Relaxed structures from a DFT study of tricarbonyl(2,3-dimethylbutadiene)ruthenium adsorbed on bare RuAl(110)

They can include metastable forms and reference structures, such as a clean host or a free molecule. Learned potentials proposed many of the starting structures, and made any amorphous part.

A slab (Al32C9H10O3Ru33), relaxed in r2SCAN+rVV10 with the first 32 atoms held:
87
Lattice="11.9071 0 0 -5.9535 8.4196 0 0 0 27" pbc="T T F"
Al 1.488 0 5
Al 4.465 0 5
Al 7.442 0 5
Al 10.419 0 5
Ru 0 2.105 5
Ru 2.977 2.105 5
Ru 5.954 2.105 5
Ru 8.93 2.105 5
Al -1.488 4.21 5
Al 1.488 4.21 5
Al 4.465 4.21 5
Al 7.442 4.21 5
Ru -2.977 6.315 5
Ru 0 6.315 5
Ru 2.977 6.315 5
Ru 5.954 6.315 5
Ru 0 0 7.105
Ru 2.977 0 7.105
Ru 5.954 0 7.105
Ru 8.93 0 7.105
Al -1.488 2.105 7.105
Al 1.488 2.105 7.105
Al 4.465 2.105 7.105
Al 7.442 2.105 7.105
Ru -2.977 4.21 7.105
Ru 0 4.21 7.105
Ru 2.977 4.21 7.105
Ru 5.954 4.21 7.105
Al -4.465 6.315 7.105
Al -1.488 6.315 7.105
Al 1.488 6.315 7.105
Al 4.465 6.315 7.105
Al 7.447 0.001 9.192
Al 10.423 0.002 9.192
Ru 0.009 2.115 9.19
Ru 2.972 2.111 9.211
Ru 5.954 2.099 9.181
Ru 8.932 2.107 9.182
Al -1.486 4.206 9.211
Al 1.488 4.218 9.214
Al 4.474 4.217 9.197
Al 7.434 4.204 9.222
Ru -2.983 6.314 9.191
Ru 0.004 6.312 9.194
Ru 2.981 6.304 9.193
Ru 5.954 6.298 9.199
Al -4.486 8.404 9.17
Al -1.49 8.404 9.216
Al 4.498 2.113 11.175
Al -1.504 6.267 11.24
Al 1.511 6.371 11.24
Al 4.437 6.369 11.249
Ru 8.928 0.039 11.276
Al 1.448 2.017 11.26
Al -1.468 2.108 11.269
Al 7.428 2.121 11.264
Ru 8.929 4.193 11.281
Al -4.445 6.301 11.291
Ru 5.968 8.378 11.281
Ru 0.048 4.221 11.379
Ru 5.887 4.223 11.401
Ru -2.937 8.407 11.396
Ru -0.008 8.403 11.362
Ru 2.966 4.259 11.488
C 4.237 0.499 12.85
C 1.558 3.708 12.844
C 4.501 3.523 12.898
O 5.229 0.062 13.449
Ru 3.007 2.203 13.356
O 0.643 4.189 13.52
O 5.362 4.114 13.559
H 0.693 0.438 14.123
C 1.292 1.25 14.524
H -3.617 7.249 14.59
H 0.734 2.132 14.807
C 2.514 0.891 15.137
C 2.961 3.267 15.265
H -2.05 7.645 15.313
C -3.115 7.863 15.339
H 3.675 4.072 15.395
C 3.424 1.944 15.504
H 1.93 3.539 15.453
H 5.234 0.775 15.748
H 5.441 2.525 15.857
C 4.776 1.696 16.098
H -3.498 7.567 16.321
H 4.689 1.646 17.189

A slab (Al32C9H10O3Ru33), relaxed in r2SCAN+rVV10 with the first 32 atoms held:
87
Lattice="11.9071 0 0 -5.9535 8.4196 0 0 0 27" pbc="T T F"
Al 1.488 0 5
Al 4.465 0 5
Al 7.442 0 5
Al 10.419 0 5
Ru 0 2.105 5
Ru 2.977 2.105 5
Ru 5.954 2.105 5
Ru 8.93 2.105 5
Al -1.488 4.21 5
Al 1.488 4.21 5
Al 4.465 4.21 5
Al 7.442 4.21 5
Ru -2.977 6.315 5
Ru 0 6.315 5
Ru 2.977 6.315 5
Ru 5.954 6.315 5
Ru 0 0 7.105
Ru 2.977 0 7.105
Ru 5.954 0 7.105
Ru 8.93 0 7.105
Al -1.488 2.105 7.105
Al 1.488 2.105 7.105
Al 4.465 2.105 7.105
Al 7.442 2.105 7.105
Ru -2.977 4.21 7.105
Ru 0 4.21 7.105
Ru 2.977 4.21 7.105
Ru 5.954 4.21 7.105
Al -4.465 6.315 7.105
Al -1.488 6.315 7.105
Al 1.488 6.315 7.105
Al 4.465 6.315 7.105
Al 4.472 0.002 9.181
Al 7.45 0.001 9.225
Ru 0.011 2.098 9.216
Ru 2.95 2.091 9.212
Ru 5.951 2.105 9.184
Ru 8.928 2.105 9.181
Al -1.487 4.219 9.217
Al 1.499 4.223 9.182
Al 4.452 4.201 9.195
Al 7.441 4.198 9.187
Ru -2.981 6.305 9.185
Ru 0.005 6.318 9.171
Ru 2.983 6.325 9.196
Ru 5.951 6.317 9.193
Al -4.458 8.408 9.214
Al 4.467 8.41 9.199
Al 10.384 2.112 11.18
Al 7.425 6.225 11.222
Al -1.472 6.357 11.208
Ru 5.923 0.022 11.284
Al 4.439 2.115 11.276
Al 7.472 2.061 11.272
Al 1.489 2.151 11.34
Ru 5.965 4.146 11.272
Ru 2.938 4.243 11.288
Al 4.496 6.23 11.259
Al 1.466 6.354 11.27
Ru -2.97 4.217 11.367
Ru -0.044 4.253 11.373
Ru -2.999 8.397 11.359
Ru 3.069 8.377 11.382
Ru 5.984 8.361 11.532
C -4.431 8.037 12.791
C 10.537 0.667 12.943
C -1.305 3.706 12.886
Ru -0.116 2.18 13.345
O 9.563 0.134 13.498
O -2.258 4.267 13.451
H 2.69 3.383 13.859
O -4.037 7.806 13.893
C 1.918 2.76 14.308
H 1.583 5.351 14.326
H 2.256 1.779 14.616
H -0.131 5.367 14.765
C 0.848 3.433 14.937
C 0.839 4.932 15.005
C -0.163 1.257 15.344
H 0.774 0.715 15.383
C -0.232 2.659 15.503
H 10.871 0.683 15.629
H -1.62 4.292 15.847
H 1.099 5.244 16.022
H 9.631 2.676 16.115
C -1.385 3.296 16.212
H -1.146 3.37 17.279

A slab (Al32C9H10O3Ru33), relaxed in rev-vdW-DF2 with the first 32 atoms held:
87
Lattice="11.9714 0 0 -5.9857 8.465 0 0 0 27.1458" pbc="T T F"
Al 1.496 0 5.027
Al 4.489 0 5.027
Al 7.482 0 5.027
Al 10.475 0 5.027
Ru 0 2.116 5.027
Ru 2.993 2.116 5.027
Ru 5.986 2.116 5.027
Ru 8.978 2.116 5.027
Al -1.496 4.233 5.027
Al 1.496 4.233 5.027
Al 4.489 4.233 5.027
Al 7.482 4.233 5.027
Ru -2.993 6.349 5.027
Ru 0 6.349 5.027
Ru 2.993 6.349 5.027
Ru 5.986 6.349 5.027
Ru 0 0 7.143
Ru 2.993 0 7.143
Ru 5.986 0 7.143
Ru 8.978 0 7.143
Al -1.496 2.116 7.143
Al 1.496 2.116 7.143
Al 4.489 2.116 7.143
Al 7.482 2.116 7.143
Ru -2.993 4.233 7.143
Ru 0 4.233 7.143
Ru 2.993 4.233 7.143
Ru 5.986 4.233 7.143
Al -4.489 6.349 7.143
Al -1.496 6.349 7.143
Al 1.496 6.349 7.143
Al 4.489 6.349 7.143
Al 7.484 0 9.239
Al 10.477 0.002 9.232
Ru 0.008 2.127 9.238
Ru 5.989 2.11 9.226
Ru 8.979 2.12 9.23
Al 4.498 4.239 9.243
Ru -3 6.349 9.24
Ru 0.005 6.347 9.243
Ru 2.997 6.335 9.243
Ru 5.985 6.332 9.247
Al -4.506 8.45 9.215
Ru 2.987 2.124 9.258
Al -1.489 4.229 9.255
Al 1.496 4.24 9.261
Al 7.47 4.228 9.265
Al -1.499 8.449 9.262
Al 4.527 2.125 11.232
Ru 8.98 0.047 11.318
Al 1.449 2.017 11.332
Al 7.465 2.132 11.348
Ru 8.977 4.213 11.321
Al -1.511 6.297 11.319
Al 1.522 6.411 11.323
Al 4.458 6.407 11.333
Ru 5.995 8.421 11.317
Al -1.473 2.121 11.353
Ru 0.054 4.243 11.425
Ru 5.919 4.25 11.444
Al -4.468 6.337 11.375
Ru -2.953 8.45 11.447
Ru -0.011 8.448 11.407
Ru 2.986 4.289 11.543
C 4.262 0.514 12.904
C 4.516 3.563 12.947
C 1.568 3.734 12.899
Ru 3.024 2.216 13.413
O 5.255 0.064 13.509
O 0.655 4.224 13.587
O 5.379 4.156 13.621
H 0.7 0.462 14.176
C 1.305 1.275 14.589
H -3.642 7.299 14.651
H 0.742 2.16 14.885
C 2.531 0.905 15.202
C 2.987 3.287 15.331
H -2.072 7.687 15.404
C -3.143 7.916 15.412
H 1.95 3.566 15.525
H 3.707 4.098 15.457
C 3.45 1.958 15.57
H 5.279 0.793 15.79
H 5.469 2.554 15.961
C 4.804 1.705 16.169
H -3.549 7.62 16.394
H 4.707 1.613 17.265

A slab (Al32C9H10O3Ru33), relaxed in vdW-DF2 with the first 32 atoms held:
87
Lattice="12.2309 0 0 -6.1155 8.6486 0 0 0 27.7344" pbc="T T F"
Al 1.528 0 5.136
Al 4.586 0 5.136
Al 7.644 0 5.136
Al 10.702 0 5.136
Ru 0 2.162 5.136
Ru 3.058 2.162 5.136
Ru 6.116 2.162 5.136
Ru 9.173 2.162 5.136
Al -1.529 4.324 5.136
Al 1.529 4.324 5.136
Al 4.586 4.324 5.136
Al 7.644 4.324 5.136
Ru -3.058 6.487 5.136
Ru 0 6.487 5.136
Ru 3.058 6.487 5.136
Ru 6.116 6.487 5.136
Ru 0 0 7.298
Ru 3.058 0 7.298
Ru 6.116 0 7.298
Ru 9.173 0 7.298
Al -1.528 2.162 7.298
Al 1.529 2.162 7.298
Al 4.586 2.162 7.298
Al 7.644 2.162 7.298
Ru -3.058 4.324 7.298
Ru 0 4.324 7.298
Ru 3.058 4.324 7.298
Ru 6.116 4.324 7.298
Al -4.586 6.487 7.298
Al -1.528 6.487 7.298
Al 1.529 6.487 7.298
Al 4.586 6.487 7.298
Al 1.525 0 9.42
Al 7.655 0.002 9.442
Al 10.705 0.003 9.436
Ru 6.127 2.155 9.415
Ru 9.178 2.172 9.432
Al -1.516 4.327 9.435
Al 1.505 4.33 9.424
Al 7.626 4.328 9.443
Ru -3.063 6.489 9.431
Ru 0.011 6.5 9.449
Ru 6.119 6.482 9.433
Ru 0.009 2.179 9.461
Ru 3.05 2.176 9.454
Al 4.609 4.333 9.476
Ru 3.055 6.463 9.453
Al -1.533 8.64 9.471
Al 4.63 2.147 11.448
Ru 9.161 4.294 11.535
Al -1.547 6.437 11.533
Ru 9.165 0.023 11.568
Al -1.511 2.144 11.606
Al 1.474 2.175 11.64
Al 7.624 2.174 11.596
Al -4.55 6.474 11.608
Al 1.551 6.469 11.616
Al 4.577 6.553 11.569
Ru -6.07 8.608 11.563
Ru 0.023 8.63 11.644
Ru 3.131 4.326 11.709
Ru 6.123 4.364 11.668
Ru -3.003 8.622 11.703
Ru -0.014 4.354 11.806
C 4.238 0.544 13.338
C 4.245 3.73 13.314
Ru 2.984 2.123 13.722
C -0.188 4.593 13.685
O 5.249 0.098 13.89
O 5.243 4.186 13.886
H 0.438 0.35 14.506
O -0.31 4.721 14.841
C 1.031 1.167 14.901
H 0.505 2.1 15.027
H -4.124 7.394 15.197
C 2.231 0.86 15.567
C 2.74 3.267 15.719
H 1.707 3.583 15.662
H -2.486 7.824 15.709
C -3.542 8.054 15.841
H 3.446 4.056 15.944
C 3.115 1.936 16.01
H 4.944 0.788 16.348
C 4.408 1.646 16.749
H 5.067 2.513 16.706
H -3.805 7.822 16.88
H 4.187 1.445 17.804

A slab (Al32C9H10O3Ru33), relaxed in rev-vdW-DF2 with the first 32 atoms held:
87
Lattice="11.9714 0 0 -5.9857 8.465 0 0 0 27.1458" pbc="T T F"
Al 1.496 0 5.027
Al 4.489 0 5.027
Al 7.482 0 5.027
Al 10.475 0 5.027
Ru 0 2.116 5.027
Ru 2.993 2.116 5.027
Ru 5.986 2.116 5.027
Ru 8.978 2.116 5.027
Al -1.496 4.233 5.027
Al 1.496 4.233 5.027
Al 4.489 4.233 5.027
Al 7.482 4.233 5.027
Ru -2.993 6.349 5.027
Ru 0 6.349 5.027
Ru 2.993 6.349 5.027
Ru 5.986 6.349 5.027
Ru 0 0 7.143
Ru 2.993 0 7.143
Ru 5.986 0 7.143
Ru 8.978 0 7.143
Al -1.496 2.116 7.143
Al 1.496 2.116 7.143
Al 4.489 2.116 7.143
Al 7.482 2.116 7.143
Ru -2.993 4.233 7.143
Ru 0 4.233 7.143
Ru 2.993 4.233 7.143
Ru 5.986 4.233 7.143
Al -4.489 6.349 7.143
Al -1.496 6.349 7.143
Al 1.496 6.349 7.143
Al 4.489 6.349 7.143
Al 4.494 0.002 9.219
Ru 5.983 2.115 9.233
Ru 8.975 2.115 9.227
Al 1.501 4.248 9.226
Al 4.479 4.224 9.233
Al 7.484 4.219 9.233
Ru -2.997 6.339 9.233
Ru 0.004 6.351 9.222
Ru 2.999 6.361 9.246
Ru 5.983 6.352 9.241
Al 4.496 8.456 9.249
Al 7.495 -0.001 9.268
Ru 0.015 2.109 9.265
Ru 2.964 2.106 9.261
Al -1.494 4.241 9.261
Al -4.487 8.455 9.263
Al 10.436 2.12 11.241
Ru 5.949 0.024 11.319
Ru 5.989 4.16 11.313
Ru 2.96 4.266 11.318
Al 7.461 6.247 11.295
Al 4.527 6.264 11.341
Al -1.485 6.396 11.296
Al 4.455 2.12 11.364
Al 7.513 2.07 11.357
Al 1.5 2.17 11.431
Ru -2.986 4.236 11.406
Ru -0.049 4.279 11.424
Al 1.469 6.384 11.358
Ru -3.027 8.442 11.402
Ru 3.085 8.416 11.426
Ru 6.02 8.404 11.584
C -1.317 3.739 12.943
C -4.432 8.056 12.854
C 10.589 0.668 12.989
Ru -0.133 2.192 13.41
O -2.275 4.309 13.508
O 9.615 0.12 13.552
H 2.666 3.375 13.948
O -4.109 7.795 13.98
C 1.892 2.748 14.403
H 1.545 5.356 14.422
H 2.239 1.765 14.724
H -0.166 5.375 14.922
C 0.816 3.425 15.033
C 0.817 4.926 15.124
C -0.193 1.235 15.404
H 0.751 0.691 15.452
C -0.272 2.64 15.582
H 10.899 0.647 15.672
H -1.695 4.259 15.926
H 1.117 5.224 16.143
H 9.647 2.62 16.204
C -1.437 3.261 16.296
H -1.196 3.345 17.37

A slab (Al32C9H10O3Ru33), relaxed in vdW-DF2 with the first 32 atoms held:
87
Lattice="12.2309 0 0 -6.1155 8.6486 0 0 0 27.7344" pbc="T T F"
Al 1.528 0 5.136
Al 4.586 0 5.136
Al 7.644 0 5.136
Al 10.702 0 5.136
Ru 0 2.162 5.136
Ru 3.058 2.162 5.136
Ru 6.116 2.162 5.136
Ru 9.173 2.162 5.136
Al -1.529 4.324 5.136
Al 1.529 4.324 5.136
Al 4.586 4.324 5.136
Al 7.644 4.324 5.136
Ru -3.058 6.487 5.136
Ru 0 6.487 5.136
Ru 3.058 6.487 5.136
Ru 6.116 6.487 5.136
Ru 0 0 7.298
Ru 3.058 0 7.298
Ru 6.116 0 7.298
Ru 9.173 0 7.298
Al -1.528 2.162 7.298
Al 1.529 2.162 7.298
Al 4.586 2.162 7.298
Al 7.644 2.162 7.298
Ru -3.058 4.324 7.298
Ru 0 4.324 7.298
Ru 3.058 4.324 7.298
Ru 6.116 4.324 7.298
Al -4.586 6.487 7.298
Al -1.528 6.487 7.298
Al 1.529 6.487 7.298
Al 4.586 6.487 7.298
Al 4.595 0.002 9.41
Ru 6.112 2.161 9.429
Ru 9.173 2.161 9.428
Al 1.53 4.341 9.424
Al 4.575 4.319 9.426
Al 7.646 4.311 9.432
Ru -3.063 6.481 9.428
Ru 0.007 6.484 9.424
Ru 3.061 6.498 9.439
Ru 6.111 6.5 9.442
Ru 0.016 2.149 9.463
Ru 3.03 2.154 9.46
Al -1.528 4.335 9.467
Al -4.58 8.64 9.467
Al 1.544 8.648 9.469
Al 4.587 8.638 9.454
Al -1.535 2.17 11.479
Al 7.614 6.353 11.517
Al -1.524 6.547 11.527
Ru 6.07 0.035 11.563
Al 7.678 2.114 11.605
Al 4.534 2.16 11.608
Ru 6.097 4.24 11.558
Ru 9.161 4.323 11.63
Ru 3.021 4.368 11.56
Al 4.621 6.404 11.577
Al 1.499 6.534 11.61
Al 1.518 2.242 11.653
Ru -0.072 4.392 11.7
Ru -3.106 8.618 11.663
Ru 3.145 8.598 11.657
Ru 6.159 8.583 11.877
C -4.491 8.172 13.168
C 10.929 0.731 13.386
C -1.235 3.873 13.358
Ru -0.052 2.273 13.773
O 9.915 0.226 13.888
O -2.256 4.348 13.863
O -4.242 7.901 14.309
H 2.935 3.435 14.492
C 2.142 2.84 14.927
H 1.868 5.436 15.003
H 2.385 1.804 15.114
H 0.127 5.471 15.305
C 1.055 3.497 15.51
C 1.068 5.014 15.612
H 0.826 0.746 15.859
C -0.081 1.334 15.885
C -0.084 2.738 16.029
H 11.263 0.79 16.182
H -1.504 4.383 16.309
H 10.114 2.786 16.738
C -1.232 3.424 16.744
H 1.25 5.302 16.653
H -0.949 3.595 17.79
